Relaxed structures from a DFT study of these cases:
- the reaction C4H9S* → C4H9* + S* at a full inhibitor layer of butanethiol (bound by BuSH → C4H9S* + ½ H2; 6.1 per nm²) on bare Cu(111)
- the reaction C4H9S* → C4H8 + SH* at a full inhibitor layer of butanethiol (bound by BuSH → C4H9S* + ½ H2; 6.1 per nm²) on bare Cu(111)

They can include metastable forms and reference structures, such as a clean host or a free molecule. Learned potentials proposed many of the starting structures, and made any amorphous part.

A slab (C32Cu108H73S9), relaxed in r2SCAN+rVV10 with the first 54 atoms held:
222
Lattice="13.0813 0 0 -6.5407 11.3288 0 0 0 30" pbc="T T F"
Cu 2.907 0 6
Cu 7.267 0 6
Cu 11.628 0 6
Cu 0.727 1.259 6
Cu 5.087 1.259 6
Cu 9.448 1.259 6
Cu -1.454 2.518 6
Cu 2.907 2.518 6
Cu 7.267 2.518 6
Cu 0.727 3.776 6
Cu 5.087 3.776 6
Cu 9.448 3.776 6
Cu -1.454 5.035 6
Cu 2.907 5.035 6
Cu 7.267 5.035 6
Cu -3.634 6.294 6
Cu 0.727 6.294 6
Cu 5.087 6.294 6
Cu -1.454 7.553 6
Cu 2.907 7.553 6
Cu 7.267 7.553 6
Cu -3.634 8.811 6
Cu 0.727 8.811 6
Cu 5.087 8.811 6
Cu -5.814 10.07 6
Cu -1.453 10.07 6
Cu 2.907 10.07 6
Cu 1.454 0 8.056
Cu 5.814 0 8.056
Cu 10.174 0 8.056
Cu -0.727 1.259 8.056
Cu 3.634 1.259 8.056
Cu 7.994 1.259 8.056
Cu 1.454 2.518 8.056
Cu 5.814 2.518 8.056
Cu 10.174 2.518 8.056
Cu -0.727 3.776 8.056
Cu 3.634 3.776 8.056
Cu 7.994 3.776 8.056
Cu -2.907 5.035 8.056
Cu 1.454 5.035 8.056
Cu 5.814 5.035 8.056
Cu -0.727 6.294 8.056
Cu 3.634 6.294 8.056
Cu 7.994 6.294 8.056
Cu -2.907 7.553 8.056
Cu 1.454 7.553 8.056
Cu 5.814 7.553 8.056
Cu -5.087 8.811 8.056
Cu -0.727 8.811 8.056
Cu 3.634 8.811 8.056
Cu -2.907 10.07 8.056
Cu 1.454 10.07 8.056
Cu 5.814 10.07 8.056
Cu 2.166 1.248 10.136
Cu 10.873 1.239 10.11
Cu 6.519 1.251 10.138
Cu 0.007 2.512 10.094
Cu 4.356 2.517 10.094
Cu 8.712 2.517 10.09
Cu 2.182 3.758 10.096
Cu 6.539 3.756 10.095
Cu 10.898 3.757 10.083
Cu -0.013 5.026 10.132
Cu 4.347 5.029 10.133
Cu 8.708 5.025 10.133
Cu -2.181 6.287 10.1
Cu 2.179 6.295 10.092
Cu 6.537 6.291 10.091
Cu -0.001 7.535 10.093
Cu 4.361 7.54 10.096
Cu 8.722 7.53 10.095
Cu -2.193 8.799 10.132
Cu 2.167 8.804 10.131
Cu 6.526 8.801 10.13
Cu -4.363 10.068 10.091
Cu -0.003 10.07 10.093
Cu 4.363 10.081 10.107
Cu -2.182 11.309 10.095
Cu 2.172 11.307 10.092
Cu 6.536 11.315 10.115
Cu 9.433 1.256 12.137
Cu 11.629 2.5 12.086
Cu 0.724 3.711 12.147
Cu 5.098 3.727 12.144
Cu 9.465 3.71 12.14
Cu 2.912 5.034 12.144
Cu 7.28 5.023 12.143
Cu 0.735 6.336 12.139
Cu 5.094 6.348 12.146
Cu -1.444 7.482 12.145
Cu 2.915 7.504 12.143
Cu 7.277 7.492 12.137
Cu -3.623 8.795 12.143
Cu 0.732 8.809 12.145
Cu 5.095 8.833 12.149
Cu -5.806 10.108 12.134
Cu -1.442 10.109 12.144
Cu 2.913 10.124 12.141
Cu -3.615 11.264 12.144
Cu 0.729 11.283 12.15
Cu 11.618 0.017 12.201
Cu 0.759 1.263 12.174
Cu 5.072 1.254 12.161
Cu 2.927 2.568 12.152
Cu 7.272 2.553 12.158
Cu -1.445 4.992 12.155
Cu -3.622 6.321 12.154
S 3.461 1.248 13.936
S 7.899 1.251 13.94
S 1.376 5.026 13.9
S 5.766 5.045 13.904
S 10.117 5.023 13.926
S -0.799 8.793 13.907
S 3.559 8.814 13.904
S 7.925 8.805 13.897
S -0.459 0.906 14.09
H -1.098 2.081 14.335
H 9.851 0.439 15.117
H 9.759 2.214 15.13
H 5.321 0.391 15.211
H 5.306 2.16 15.194
H 3.198 4.13 15.194
H -3.363 9.738 15.2
C 4.682 1.271 15.325
C 9.185 1.293 15.272
H 7.555 4.204 15.274
H -1.134 4.281 15.322
C 2.54 4.99 15.339
H 3.143 5.899 15.271
H -1.239 6.042 15.258
H 7.523 5.976 15.257
H 0.952 7.861 15.27
H 5.323 7.9 15.257
H -3.386 7.968 15.287
C -4.006 8.867 15.345
H 1.013 9.631 15.251
H 5.343 9.673 15.27
C -1.824 5.127 15.382
C 6.906 5.079 15.362
C 0.35 8.769 15.359
C 4.701 8.793 15.359
C 8.509 1.258 16.629
C 1.759 4.908 16.637
C 6.104 5.074 16.648
C -0.447 8.813 16.649
C 3.9 8.8 16.646
C -4.798 8.943 16.636
H -5.394 9.863 16.641
H 3.292 0.401 16.713
H 7.881 0.361 16.698
C 3.948 1.278 16.654
H 7.824 2.11 16.714
H 3.286 2.15 16.701
H 1.184 3.975 16.655
H 5.465 4.183 16.673
H 9.8 4.239 16.682
C -2.626 5.118 16.668
H 1.025 5.722 16.672
H 5.423 5.933 16.659
H -3.293 5.988 16.688
H 3.246 7.92 16.676
H -1.152 7.974 16.672
H 7.568 8.113 16.674
H -1.061 9.721 16.664
H 3.234 9.671 16.654
H 10.168 0.414 17.715
H 10.139 2.164 17.709
H 5.569 0.42 17.784
C 4.904 1.289 17.844
C 9.498 1.278 17.791
H 5.559 2.166 17.776
H 3.394 4.171 17.829
H 3.243 5.911 17.83
H -3.301 7.98 17.847
H -3.182 9.722 17.83
H -1.088 4.234 17.883
H 7.673 4.249 17.868
C 2.66 4.983 17.866
C -1.741 5.113 17.91
C 6.989 5.105 17.89
H -1.074 5.982 17.884
H 7.627 5.996 17.858
H 1.053 7.862 17.864
H 5.469 7.966 17.859
C 0.44 8.77 17.889
C 4.789 8.825 17.885
C -3.901 8.897 17.87
H 1.147 9.607 17.857
H 5.429 9.713 17.85
C 8.788 1.272 19.139
H 8.159 0.383 19.245
C 4.174 1.292 19.18
H 8.136 2.144 19.242
H 1.311 3.985 19.24
C 1.881 4.916 19.172
C -2.545 5.12 19.203
C 6.189 5.091 19.186
H 1.169 5.742 19.248
H 5.515 5.95 19.243
H 3.365 7.916 19.25
C -0.356 8.821 19.186
C 3.991 8.81 19.182
C -4.689 8.963 19.172
H 3.33 9.678 19.246
H -5.275 9.884 19.228
H 3.539 0.408 19.282
H 3.529 2.17 19.272
H 5.575 4.189 19.259
H 9.891 4.239 19.269
H -3.189 6.002 19.263
H -1.055 7.982 19.255
H 7.694 8.125 19.251
H -0.944 9.741 19.251
H 4.872 1.301 20.02
H 9.496 1.282 19.97
H 2.546 4.966 20.037
H -4.028 8.931 20.041
H -1.893 5.122 20.079
H 6.844 5.121 20.059
H 0.3 8.781 20.058
H 4.648 8.826 20.055
